Relaxed structures from a DFT study of Mo on S's site in free-standing monolayer MoS2 (2H) under 4% biaxial tension

They can include metastable forms and reference structures, such as a clean host or a free molecule. Learned potentials proposed many of the starting structures, and made any amorphous part.

A slab (Mo37S71, charge +1, net moment 1 μB), relaxed in r2SCAN+rVV10:
108
Lattice="19.7951 0 0 -9.8976 17.1431 0 0 0 19" pbc="T T F"
S -1.688 5.007 7.874
S -8.059 16.034 7.875
S 16.351 1.89 7.966
S 14.779 4.796 8.019
S 13.163 7.628 8.036
S -3.328 7.727 7.997
S 0.022 7.674 8.046
S 11.539 10.441 8.036
S -4.931 10.487 8.022
S -1.621 10.514 8.04
S -6.521 13.254 7.997
S -3.253 13.34 8.04
S 9.894 13.255 8.019
S 8.163 16.067 7.964
S -4.892 16.183 8.046
S 3.284 1.907 8.063
S 6.589 1.908 8.081
S 9.881 1.91 8.085
S 13.162 1.931 8.072
S 1.645 4.749 8.063
S 4.924 4.747 8.096
S 8.214 4.75 8.086
S 11.5 4.759 8.066
S 3.298 7.609 8.081
S 6.571 7.594 8.086
S 9.862 7.597 8.065
S 8.222 10.435 8.066
S 1.674 10.495 8.071
S 4.945 10.458 8.085
S 3.323 13.34 8.083
S 6.603 13.287 8.072
S 0.035 13.354 8.068
S -1.622 16.202 8.071
S 1.669 16.207 8.083
S 4.945 16.187 8.069
S -0.086 1.854 8.364
Mo 17.865 3.15 9.332
Mo 10.006 16.753 9.334
Mo -3.359 5.832 9.487
Mo -0.025 5.756 9.534
Mo -4.966 8.604 9.543
Mo -1.657 8.613 9.549
Mo -6.579 11.397 9.543
Mo -8.178 14.175 9.488
Mo -4.918 14.259 9.549
Mo -6.578 17.101 9.535
Mo 9.91 0.008 9.602
Mo 13.215 0.021 9.596
Mo 4.93 2.835 9.602
Mo 1.671 2.87 9.614
Mo 8.229 2.852 9.608
Mo 11.525 2.868 9.6
Mo 14.817 2.9 9.562
Mo 3.271 5.709 9.602
Mo 6.573 5.698 9.611
Mo 9.868 5.707 9.594
Mo 13.158 5.733 9.56
Mo 8.227 8.548 9.594
Mo 1.657 8.59 9.588
Mo 4.935 8.556 9.608
Mo 11.527 8.559 9.565
Mo -3.282 11.439 9.557
Mo 0.019 11.447 9.582
Mo 3.313 11.434 9.602
Mo 6.597 11.401 9.6
Mo 9.895 11.384 9.56
Mo 8.27 14.235 9.562
Mo -1.624 14.293 9.582
Mo 1.675 14.3 9.598
Mo 4.976 14.288 9.596
Mo -3.281 17.139 9.588
Mo 6.6 17.139 9.564
Mo -0.641 1.535 10.67
S 14.832 4.824 11.048
S -1.732 4.859 10.991
S 9.944 13.287 11.049
S -8.207 16.071 10.992
S 3.246 1.848 11.117
S 6.582 1.887 11.124
S 9.888 1.908 11.124
S 13.203 1.939 11.105
S 16.593 1.927 11.082
S 1.575 4.745 11.117
S 4.916 4.742 11.123
S 8.227 4.754 11.126
S 11.53 4.777 11.106
S -0.018 7.64 11.072
S 3.276 7.613 11.124
S 6.582 7.603 11.126
S 9.886 7.611 11.105
S 13.184 7.634 11.075
S -3.325 7.674 11.057
S -4.939 10.482 11.074
S -1.644 10.494 11.085
S 1.654 10.49 11.112
S 4.947 10.464 11.125
S 8.253 10.451 11.107
S 11.555 10.456 11.075
S -6.564 13.283 11.057
S -3.282 13.33 11.085
S 0.019 13.345 11.108
S 3.325 13.345 11.118
S 6.631 13.319 11.105
S -4.941 16.165 11.072
S -1.636 16.187 11.112
S 1.674 16.207 11.118
S 4.981 16.208 11.105
S 8.315 16.255 11.084

A slab (Mo37S71, charge +1, net moment 1 μB), relaxed in r2SCAN+rVV10:
108
Lattice="19.7951 0 0 -9.8976 17.1431 0 0 0 19" pbc="T T F"
S 0.005 1.907 7.817
S 16.413 1.87 7.891
S -1.632 4.85 7.883
S 8.176 16.134 7.891
S -8.162 16.161 7.884
S 3.288 1.916 7.965
S 6.591 1.916 8.005
S 9.891 1.914 8.012
S 13.185 1.924 7.997
S 1.655 4.745 7.965
S 4.946 4.76 8.003
S 8.242 4.763 8.015
S 11.539 4.765 8.01
S 14.835 4.76 7.978
S -3.304 7.632 7.982
S 0.016 7.648 7.975
S 3.306 7.606 8.004
S 6.598 7.612 8.015
S 9.892 7.615 8.012
S 13.191 7.618 8.002
S -4.949 10.475 7.997
S -1.646 10.484 7.993
S 1.659 10.479 8
S 4.954 10.465 8.011
S 8.247 10.466 8.01
S 11.544 10.471 8.002
S -6.589 13.321 7.982
S -3.29 13.332 7.993
S 0.005 13.336 7.999
S 3.298 13.322 7.998
S 6.61 13.312 7.997
S 9.891 13.323 7.978
S -4.915 16.189 7.976
S -1.641 16.196 8
S 1.64 16.194 7.998
S 4.902 16.163 7.962
Mo 18.126 2.851 9.281
Mo 9.882 17.128 9.28
Mo 6.577 17.13 9.434
Mo 3.309 0.014 9.462
Mo 6.601 0.004 9.513
Mo 9.897 0.005 9.524
Mo 13.194 0.005 9.505
Mo 1.568 2.809 9.455
Mo 4.921 2.858 9.513
Mo 8.239 2.86 9.531
Mo 11.546 2.863 9.529
Mo 14.865 2.859 9.494
Mo -3.291 5.704 9.469
Mo 0.018 5.715 9.462
Mo 3.287 5.689 9.513
Mo 6.591 5.709 9.533
Mo 9.894 5.714 9.533
Mo 13.2 5.712 9.519
Mo -4.947 8.569 9.514
Mo -1.645 8.571 9.502
Mo 1.655 8.571 9.513
Mo 4.948 8.561 9.531
Mo 8.247 8.567 9.533
Mo 11.545 8.57 9.525
Mo -6.599 11.43 9.514
Mo -3.297 11.429 9.514
Mo 0.005 11.43 9.517
Mo 3.304 11.425 9.524
Mo 6.603 11.424 9.529
Mo 9.898 11.431 9.519
Mo -8.252 14.297 9.469
Mo -4.946 14.289 9.502
Mo -1.646 14.288 9.517
Mo 1.654 14.287 9.518
Mo 4.952 14.28 9.505
Mo 8.26 14.299 9.494
S -1.59 4.673 10.92
S -8.295 16.286 10.92
S 3.208 1.892 11
S 6.573 1.904 11.038
S 9.894 1.907 11.047
S 13.222 1.911 11.024
S 16.647 1.856 10.988
S 1.594 4.689 10.999
S 4.928 4.749 11.042
S 11.553 4.765 11.047
S 14.874 4.758 11.011
S -3.286 7.595 11.012
S 0.003 7.603 11.007
S 3.287 7.596 11.038
S 13.203 7.617 11.038
S -4.947 10.477 11.033
S -1.647 10.471 11.029
S 1.651 10.473 11.037
S 4.949 10.471 11.046
S 8.254 10.478 11.047
S 11.549 10.481 11.037
S -3.302 13.337 11.029
S 0.004 13.335 11.035
S 3.307 13.335 11.034
S -6.613 13.356 11.012
S 6.617 13.351 11.024
S 9.909 13.357 11.011
S -4.961 16.2 11.007
S -1.651 16.192 11.037
S 1.656 16.196 11.034
S 4.959 16.195 10.996
S 8.282 16.345 10.988
S 8.241 4.76 11.053
S 6.594 7.613 11.052
S 9.899 7.619 11.051
Mo -0.567 1.576 11.183

A slab (Mo37S71, charge +1, net moment 1 μB), relaxed in r2SCAN+rVV10:
108
Lattice="19.7951 0 0 -9.8976 17.1431 0 0 0 19" pbc="T T F"
S 3.436 1.876 7.928
S -1.7 4.857 7.937
S 1.696 4.886 7.927
S -8.195 16.107 7.945
S 6.654 1.897 8.01
S 9.901 1.9 8.028
S 13.154 1.9 8.016
S 16.387 1.881 7.954
S 4.984 4.781 8.014
S 8.261 4.764 8.023
S 11.534 4.763 8.022
S 14.81 4.78 8.013
S -0.004 7.648 8.022
S 6.607 7.627 8.023
S 9.896 7.618 8.025
S 13.185 7.627 8.019
S -3.321 7.664 8.006
S 3.321 7.668 8.009
S -4.945 10.479 8.022
S -1.648 10.49 8.024
S 1.652 10.49 8.026
S 4.948 10.481 8.027
S 8.243 10.463 8.022
S 11.549 10.463 8.02
S -6.573 13.295 8.009
S -3.288 13.329 8.025
S 0.004 13.336 8.033
S 3.296 13.333 8.031
S 6.577 13.299 8.016
S 9.897 13.293 8.014
S 8.183 16.113 7.959
S -4.926 16.171 8.025
S -1.637 16.185 8.027
S 1.648 16.187 8.031
S 4.934 16.18 8.038
S 0.007 1.912 8.308
Mo 1.894 2.994 9.384
Mo 17.919 2.994 9.443
Mo 6.617 -0.001 9.541
Mo 13.185 0.004 9.549
Mo 5.01 2.847 9.514
Mo 8.263 2.857 9.546
Mo 11.536 2.859 9.547
Mo 14.793 2.858 9.523
Mo -0.006 5.72 9.506
Mo 6.618 5.724 9.538
Mo 9.897 5.716 9.544
Mo 13.176 5.725 9.537
Mo -3.33 5.767 9.514
Mo 3.321 5.77 9.513
Mo -1.662 8.588 9.537
Mo 1.659 8.587 9.539
Mo 4.957 8.583 9.545
Mo 8.25 8.57 9.544
Mo 11.544 8.57 9.542
Mo 14.837 8.583 9.54
Mo -3.296 11.43 9.546
Mo 0.002 11.432 9.549
Mo 6.595 11.417 9.547
Mo 9.897 11.405 9.537
Mo 13.202 11.415 9.541
Mo 8.227 14.239 9.525
Mo 11.575 14.234 9.518
Mo -4.942 14.267 9.54
Mo 4.948 14.272 9.549
Mo 9.903 16.889 9.46
Mo -6.594 17.134 9.51
Mo 6.598 17.14 9.53
Mo 3.3 11.432 9.551
Mo -1.646 14.285 9.55
Mo 1.652 14.287 9.553
Mo 0.003 17.14 9.552
Mo 0.044 1.947 10.742
S 3.318 1.908 11.014
S 16.468 1.92 11.044
S -1.679 4.786 11.032
S 1.66 4.77 11.012
S 4.964 4.771 11.031
S 14.826 4.78 11.038
S -0.003 7.615 11.037
S 9.903 13.304 11.041
S -8.242 16.152 11.039
S -4.952 16.188 11.041
S 8.249 16.156 11.049
S 6.622 1.903 11.062
S 9.899 1.904 11.071
S 13.176 1.91 11.068
S 8.254 4.766 11.064
S 11.54 4.768 11.064
S -3.313 7.641 11.058
S 3.309 7.638 11.061
S 6.605 7.621 11.063
S 9.898 7.619 11.063
S 13.189 7.623 11.06
S -4.948 10.476 11.064
S -1.649 10.479 11.066
S 1.65 10.478 11.068
S 4.949 10.477 11.07
S 8.25 10.466 11.064
S 11.547 10.467 11.061
S -6.588 13.311 11.06
S -3.296 13.331 11.067
S 0.002 13.333 11.07
S 3.3 13.333 11.073
S 6.594 13.313 11.068
S -1.647 16.189 11.07
S 1.65 16.19 11.073
S 4.954 16.192 11.055

A slab (Mo37S71, charge +1, net moment 3 μB), relaxed in r2SCAN+rVV10:
108
Lattice="19.7951 0 0 -9.8976 17.1431 0 0 0 19" pbc="T T F"
S -0.01 1.91 7.806
S 3.367 1.866 7.862
S 6.619 1.906 7.936
S 13.193 1.906 7.942
S 16.47 1.896 7.889
S -1.655 4.788 7.889
S 1.641 4.809 7.874
S 4.951 4.759 7.939
S 14.841 4.764 7.936
S -3.302 7.621 7.942
S 0 7.644 7.928
S -1.645 10.478 7.946
S -6.589 13.315 7.937
S -3.282 13.318 7.94
S 0.01 13.327 7.947
S 9.901 13.333 7.939
S -8.18 16.151 7.861
S -4.894 16.159 7.908
S -1.628 16.183 7.94
S 1.65 16.185 7.946
S 4.926 16.177 7.927
S 8.201 16.173 7.874
S 9.904 1.905 7.951
S 8.25 4.763 7.956
S 11.546 4.763 7.955
S 3.308 7.614 7.951
S 6.601 7.617 7.961
S 9.897 7.619 7.962
S 13.195 7.619 7.955
S -4.946 10.47 7.952
S 1.659 10.476 7.951
S 4.957 10.471 7.962
S 8.251 10.475 7.961
S 11.547 10.474 7.956
S 3.304 13.324 7.951
S 6.606 13.328 7.951
Mo 0.026 0.011 9.295
Mo 1.653 2.828 9.296
Mo 16.483 0.008 9.417
Mo -1.633 2.847 9.352
Mo 4.949 2.844 9.436
Mo 14.858 2.856 9.441
Mo -3.293 5.704 9.442
Mo -0.013 5.72 9.418
Mo 3.285 5.693 9.444
Mo -8.237 14.292 9.436
Mo -4.934 14.274 9.446
Mo 8.259 14.309 9.444
Mo -6.562 17.122 9.391
Mo -3.282 17.135 9.446
Mo 8.252 2.854 9.467
Mo 11.553 2.855 9.467
Mo 6.594 5.707 9.47
Mo 9.898 5.713 9.475
Mo 13.2 5.712 9.466
Mo -4.945 8.567 9.468
Mo -1.648 8.572 9.456
Mo 1.651 8.566 9.46
Mo 4.949 8.563 9.477
Mo 8.249 8.57 9.479
Mo 11.549 8.571 9.475
Mo -6.594 11.427 9.467
Mo -3.293 11.423 9.464
Mo 0.006 11.425 9.465
Mo 3.305 11.425 9.472
Mo 6.605 11.432 9.477
Mo 9.902 11.436 9.47
Mo -1.64 14.28 9.46
Mo 1.656 14.282 9.465
Mo 4.953 14.287 9.46
Mo 0.007 17.14 9.464
Mo 3.299 17.141 9.456
S 3.22 1.867 10.904
S 16.573 1.902 10.925
S -1.61 4.695 10.925
S 1.573 4.664 10.912
S -4.941 16.186 10.943
S -8.256 16.279 10.904
S 8.293 16.306 10.911
S 6.588 1.896 10.966
S 9.903 1.9 10.982
S 13.217 1.903 10.971
S 4.927 4.74 10.965
S 8.244 4.755 10.987
S 11.554 4.758 10.985
S 14.863 4.752 10.965
S -3.288 7.601 10.971
S -0.003 7.604 10.96
S 3.286 7.59 10.976
S 6.596 7.61 10.991
S 9.9 7.617 10.993
S 13.203 7.615 10.985
S -4.943 10.474 10.983
S -1.645 10.47 10.979
S 1.653 10.468 10.982
S 4.952 10.474 10.991
S 8.255 10.483 10.991
S 11.551 10.482 10.987
S -6.596 13.347 10.966
S -3.293 13.33 10.975
S 0.006 13.329 10.981
S 3.308 13.334 10.982
S 6.617 13.359 10.976
S 9.905 13.363 10.965
S -1.644 16.186 10.975
S 1.657 16.188 10.979
S 4.96 16.2 10.959
Mo 0.208 1.779 11.194

A slab (Mo37S71, charge +1, net moment 1 μB), relaxed in HSE06:
108
Lattice="19.6581 0 0 -9.829 17.0244 0 0 0 19" pbc="T T F"
S -1.681 4.981 7.881
S -7.997 15.916 7.881
S 16.232 1.878 7.976
S 14.674 4.765 8.029
S 13.071 7.576 8.044
S -3.305 7.679 8.003
S -4.895 10.415 8.029
S -1.609 10.442 8.047
S 11.459 10.369 8.044
S -6.47 13.16 8.003
S -3.229 13.248 8.047
S 9.825 13.162 8.029
S 8.104 15.952 7.975
S 3.265 1.897 8.069
S 6.545 1.895 8.089
S 9.812 1.897 8.094
S 13.071 1.919 8.081
S 1.637 4.718 8.069
S 4.891 4.715 8.106
S 8.157 4.718 8.095
S 11.42 4.726 8.075
S 6.526 7.542 8.095
S 9.793 7.545 8.074
S 0.023 7.62 8.054
S 3.275 7.558 8.089
S 1.663 10.423 8.08
S 4.911 10.386 8.094
S 8.164 10.363 8.075
S 3.3 13.248 8.092
S 6.559 13.196 8.081
S 0.036 13.262 8.077
S -4.859 16.072 8.054
S -1.61 16.091 8.08
S 1.657 16.096 8.092
S 4.91 16.075 8.077
S -0.087 1.84 8.38
Mo 17.743 3.133 9.337
Mo 9.942 16.635 9.338
Mo -0.025 5.714 9.534
Mo -3.338 5.799 9.487
Mo -4.931 8.548 9.542
Mo -1.645 8.555 9.548
Mo -6.53 11.318 9.542
Mo -8.115 14.072 9.487
Mo -4.882 14.16 9.548
Mo -6.534 16.983 9.534
Mo 9.842 0.008 9.603
Mo 13.123 0.021 9.597
Mo 4.897 2.815 9.604
Mo 8.172 2.832 9.609
Mo 11.445 2.849 9.601
Mo 1.663 2.852 9.612
Mo 14.713 2.882 9.563
Mo 3.249 5.671 9.604
Mo 6.528 5.66 9.612
Mo 9.8 5.668 9.595
Mo 13.067 5.695 9.561
Mo 1.645 8.532 9.588
Mo 4.901 8.498 9.609
Mo 8.17 8.489 9.595
Mo 11.448 8.5 9.565
Mo 6.551 11.323 9.601
Mo 9.827 11.305 9.561
Mo -3.257 11.361 9.556
Mo 0.019 11.369 9.582
Mo 3.29 11.356 9.603
Mo 8.214 14.136 9.564
Mo -1.612 14.195 9.582
Mo 1.664 14.202 9.599
Mo 4.941 14.191 9.597
Mo -3.257 17.021 9.588
Mo 6.552 17.021 9.564
Mo -0.64 1.522 10.668
S -1.726 4.835 10.986
S 14.73 4.797 11.04
S -3.302 7.627 11.049
S -6.514 13.189 11.049
S 9.881 13.194 11.04
S -8.145 15.949 10.986
S 3.228 1.837 11.109
S 6.537 1.874 11.116
S 9.819 1.895 11.117
S 13.11 1.926 11.098
S 16.477 1.915 11.076
S 1.567 4.716 11.109
S 4.883 4.711 11.115
S 8.17 4.722 11.119
S 11.45 4.745 11.1
S -0.018 7.586 11.063
S 3.253 7.562 11.116
S 6.537 7.552 11.119
S 9.818 7.56 11.098
S 13.094 7.584 11.066
S -4.903 10.411 11.065
S -1.632 10.422 11.077
S 1.642 10.417 11.105
S 4.912 10.392 11.118
S 8.196 10.379 11.099
S 11.476 10.384 11.066
S -3.258 13.239 11.076
S 6.584 13.226 11.098
S 0.019 13.253 11.1
S 3.302 13.253 11.111
S -4.908 16.053 11.062
S -1.625 16.075 11.104
S 1.662 16.095 11.111
S 4.945 16.096 11.097
S 8.258 16.144 11.078

A slab (Mo37S71, charge +1, net moment 1 μB), relaxed in HSE06:
108
Lattice="19.6581 0 0 -9.829 17.0244 0 0 0 19" pbc="T T F"
S 0.003 1.894 7.812
S 16.301 1.862 7.881
S -1.622 4.81 7.875
S 8.123 16.022 7.878
S -8.111 16.051 7.875
S 3.26 1.906 7.957
S 6.543 1.904 7.994
S 9.823 1.902 7.999
S 13.098 1.914 7.987
S 1.642 4.707 7.957
S 4.911 4.727 7.994
S 8.185 4.731 8.003
S 11.459 4.732 7.998
S 14.732 4.728 7.97
S -3.281 7.578 7.971
S 0.015 7.592 7.964
S 3.282 7.551 7.993
S 6.552 7.56 8.003
S 9.824 7.563 8
S 13.1 7.566 7.991
S -4.915 10.403 7.985
S -1.634 10.411 7.98
S 1.647 10.406 7.987
S 4.92 10.393 7.999
S 8.19 10.394 7.998
S 11.464 10.399 7.991
S -6.545 13.231 7.971
S -3.269 13.241 7.98
S 0.005 13.244 7.985
S 3.276 13.231 7.984
S 6.567 13.222 7.986
S 9.823 13.231 7.969
S -4.885 16.079 7.964
S -1.631 16.085 7.987
S 1.63 16.084 7.985
S 4.872 16.054 7.95
Mo 18 2.828 9.272
Mo 9.809 17.01 9.269
Mo 3.284 0.016 9.444
Mo 1.552 2.787 9.441
Mo 0.016 5.673 9.444
Mo 6.537 17.015 9.414
Mo 6.554 0.005 9.493
Mo 9.829 0.006 9.502
Mo 13.105 0.006 9.484
Mo 4.886 2.84 9.496
Mo 8.181 2.841 9.511
Mo 11.467 2.844 9.509
Mo 14.765 2.844 9.479
Mo 3.264 5.648 9.496
Mo -3.27 5.665 9.453
Mo 6.544 5.67 9.514
Mo 9.826 5.675 9.514
Mo 13.108 5.673 9.5
Mo -4.913 8.511 9.494
Mo -1.634 8.511 9.481
Mo 1.643 8.511 9.492
Mo 4.913 8.501 9.51
Mo 8.19 8.509 9.513
Mo 11.465 8.511 9.505
Mo 3.281 11.346 9.502
Mo 6.558 11.345 9.508
Mo -6.553 11.352 9.494
Mo -3.275 11.351 9.492
Mo 0.004 11.351 9.495
Mo 9.829 11.352 9.5
Mo -8.196 14.198 9.453
Mo -4.913 14.191 9.482
Mo -1.635 14.19 9.495
Mo 1.642 14.189 9.495
Mo 4.919 14.183 9.484
Mo 8.207 14.201 9.477
S -1.581 4.642 10.897
S -8.239 16.175 10.897
S 16.534 1.84 10.967
S 3.187 1.877 10.975
S 6.528 1.891 11.01
S 9.825 1.894 11.018
S 13.129 1.898 10.997
S 1.581 4.658 10.974
S 4.894 4.717 11.016
S 8.184 4.727 11.025
S 11.472 4.732 11.02
S 14.77 4.73 10.987
S -3.264 7.545 10.985
S 3.263 7.545 11.01
S 0.003 7.55 10.98
S 6.548 7.561 11.024
S 9.83 7.567 11.023
S 13.111 7.566 11.01
S -4.912 10.405 11.004
S -1.636 10.399 10.999
S 1.639 10.401 11.007
S 4.914 10.399 11.017
S 8.196 10.406 11.019
S 11.47 10.409 11.01
S -3.279 13.245 10.999
S 0.004 13.243 11.005
S 3.284 13.244 11.004
S -6.566 13.263 10.985
S 6.57 13.258 10.996
S 9.842 13.263 10.986
S -4.927 16.089 10.98
S -1.64 16.081 11.007
S 1.645 16.084 11.004
S 4.926 16.085 10.968
S 8.221 16.232 10.964
Mo -0.584 1.548 11.188

A slab (Mo37S71), relaxed in HSE06:
108
Lattice="19.6581 0 0 -9.829 17.0244 0 0 0 19" pbc="T T F"
S -1.678 4.986 7.88
S -7.986 15.915 7.88
S 16.249 1.887 8.024
S 14.681 4.763 8.04
S 0.02 7.624 8.05
S 13.073 7.576 8.047
S -3.302 7.682 8.003
S -4.892 10.416 8.028
S -1.606 10.446 8.045
S 11.46 10.371 8.047
S -6.465 13.16 8.004
S -3.223 13.247 8.044
S 9.827 13.171 8.04
S 8.123 15.968 8.027
S -4.854 16.066 8.049
S 3.25 1.893 8.08
S 6.537 1.891 8.093
S 9.811 1.897 8.098
S 13.077 1.918 8.093
S 1.626 4.705 8.08
S 4.879 4.708 8.112
S 8.151 4.716 8.099
S 11.42 4.725 8.08
S 6.521 7.539 8.1
S 9.791 7.545 8.078
S 3.269 7.553 8.093
S 1.664 10.424 8.08
S 4.911 10.386 8.099
S 8.164 10.365 8.08
S 6.562 13.204 8.093
S 0.04 13.263 8.076
S 3.303 13.251 8.097
S -1.607 16.09 8.08
S 1.659 16.096 8.097
S 4.916 16.08 8.092
S -0.099 1.834 8.383
Mo 17.773 3.163 9.378
Mo 9.992 16.648 9.38
Mo -0.04 5.724 9.536
Mo -3.331 5.809 9.492
Mo -4.928 8.551 9.542
Mo -1.644 8.562 9.546
Mo -6.525 11.318 9.542
Mo -8.101 14.072 9.493
Mo -4.873 14.156 9.546
Mo -6.528 16.964 9.535
Mo 9.841 0.007 9.605
Mo 13.12 0.018 9.607
Mo 1.643 2.84 9.615
Mo 4.888 2.806 9.607
Mo 8.167 2.829 9.611
Mo 11.443 2.848 9.605
Mo 14.711 2.888 9.579
Mo 3.236 5.667 9.608
Mo 6.52 5.656 9.616
Mo 9.797 5.667 9.598
Mo 13.068 5.697 9.564
Mo 1.641 8.534 9.587
Mo 4.896 8.495 9.611
Mo 8.168 8.489 9.598
Mo 11.448 8.501 9.566
Mo 6.55 11.324 9.606
Mo 9.83 11.306 9.565
Mo -3.253 11.363 9.554
Mo 0.021 11.371 9.581
Mo 3.289 11.356 9.605
Mo 8.219 14.135 9.58
Mo -1.609 14.194 9.581
Mo 1.664 14.201 9.602
Mo 4.938 14.191 9.607
Mo -3.256 17.016 9.587
Mo 6.534 17.015 9.603
Mo -0.731 1.469 10.649
S 14.734 4.807 11.046
S -1.725 4.861 11.013
S 9.892 13.194 11.047
S -8.117 15.936 11.014
S 3.214 1.825 11.106
S 6.531 1.867 11.117
S 9.815 1.894 11.119
S 13.103 1.926 11.106
S 16.45 1.934 11.1
S 1.549 4.708 11.107
S 4.871 4.704 11.117
S 8.165 4.719 11.12
S 11.449 4.746 11.101
S 6.531 7.549 11.12
S -3.298 7.636 11.05
S -0.021 7.593 11.064
S 3.245 7.56 11.117
S 9.817 7.56 11.098
S 13.096 7.587 11.066
S -4.898 10.412 11.064
S -1.629 10.425 11.075
S 1.64 10.418 11.104
S 4.91 10.39 11.119
S 8.197 10.379 11.101
S 11.48 10.385 11.067
S -6.502 13.186 11.05
S -3.252 13.237 11.075
S 3.298 13.25 11.115
S 6.582 13.223 11.106
S 0.019 13.252 11.1
S -4.9 16.046 11.064
S -1.624 16.073 11.104
S 1.656 16.092 11.115
S 4.928 16.087 11.12
S 8.262 16.12 11.1

A slab (Mo37S71, net moment 2 μB), relaxed in HSE06:
108
Lattice="19.6581 0 0 -9.829 17.0244 0 0 0 19" pbc="T T F"
S 0 1.913 7.795
S -8.117 16.048 7.842
S 8.118 16.048 7.843
S 3.324 1.881 7.865
S 6.567 1.898 7.925
S 9.829 1.896 7.937
S 13.09 1.898 7.925
S 16.334 1.881 7.864
S 4.919 4.737 7.929
S 8.193 4.736 7.944
S 11.465 4.736 7.943
S 14.739 4.737 7.929
S -1.636 4.755 7.885
S 1.637 4.755 7.886
S -3.279 7.564 7.942
S 0 7.579 7.93
S 3.28 7.564 7.942
S 6.555 7.572 7.95
S 13.103 7.572 7.949
S -4.916 10.4 7.949
S -1.639 10.4 7.943
S 1.64 10.4 7.944
S -6.552 13.232 7.935
S -3.269 13.229 7.935
S 0 13.233 7.938
S 3.269 13.229 7.936
S 6.553 13.232 7.936
S 9.829 13.248 7.932
S -4.869 16.06 7.903
S -1.625 16.072 7.929
S 1.625 16.072 7.93
S 4.87 16.06 7.904
S 9.829 7.574 7.952
S 4.917 10.4 7.95
S 8.193 10.408 7.951
S 11.465 10.408 7.951
Mo 0 0.008 9.243
Mo 1.639 2.808 9.326
Mo 18.018 2.808 9.325
Mo 3.31 0.004 9.38
Mo 6.565 -0.001 9.43
Mo 9.829 -0.001 9.444
Mo 13.092 -0.001 9.431
Mo 16.349 0.005 9.381
Mo 4.915 2.837 9.422
Mo 8.192 2.839 9.447
Mo 11.466 2.84 9.447
Mo 14.743 2.838 9.421
Mo 0 5.668 9.417
Mo 3.27 5.659 9.434
Mo 16.389 5.659 9.433
Mo -1.638 8.507 9.449
Mo 1.638 8.507 9.449
Mo -8.189 14.209 9.423
Mo -4.907 14.186 9.435
Mo -1.635 14.183 9.446
Mo 1.635 14.183 9.446
Mo 4.908 14.186 9.436
Mo 8.19 14.21 9.425
Mo 6.551 5.675 9.452
Mo 9.829 5.679 9.457
Mo 13.107 5.675 9.452
Mo -4.913 8.508 9.458
Mo 4.913 8.508 9.459
Mo 8.192 8.517 9.462
Mo 11.467 8.517 9.462
Mo -3.275 11.346 9.454
Mo 0 11.345 9.452
Mo 3.275 11.346 9.455
Mo -6.553 11.355 9.457
Mo 6.554 11.355 9.458
Mo 9.829 11.364 9.457
S 3.221 1.876 10.896
S 6.543 1.89 10.943
S 13.114 1.89 10.943
S 16.436 1.878 10.896
S -1.592 4.645 10.907
S 1.593 4.645 10.908
S 4.903 4.716 10.946
S 14.756 4.717 10.945
S 0 7.547 10.947
S -6.559 13.267 10.948
S 6.56 13.267 10.949
S 9.83 13.279 10.943
S -4.911 16.087 10.924
S 4.911 16.088 10.924
S -8.214 16.204 10.871
S 8.215 16.206 10.872
S 9.829 1.891 10.956
S 8.188 4.727 10.962
S 11.47 4.727 10.962
S -3.267 7.544 10.957
S 3.267 7.544 10.957
S 6.55 7.564 10.968
S 9.829 7.569 10.971
S 13.108 7.564 10.967
S -4.913 10.404 10.966
S -1.637 10.397 10.962
S 1.637 10.397 10.963
S 4.913 10.404 10.967
S 8.193 10.415 10.969
S 11.466 10.416 10.969
S -3.276 13.243 10.955
S 0 13.239 10.958
S 3.276 13.244 10.956
S -1.637 16.079 10.951
S 1.637 16.079 10.952
Mo 0.002 1.625 11.205
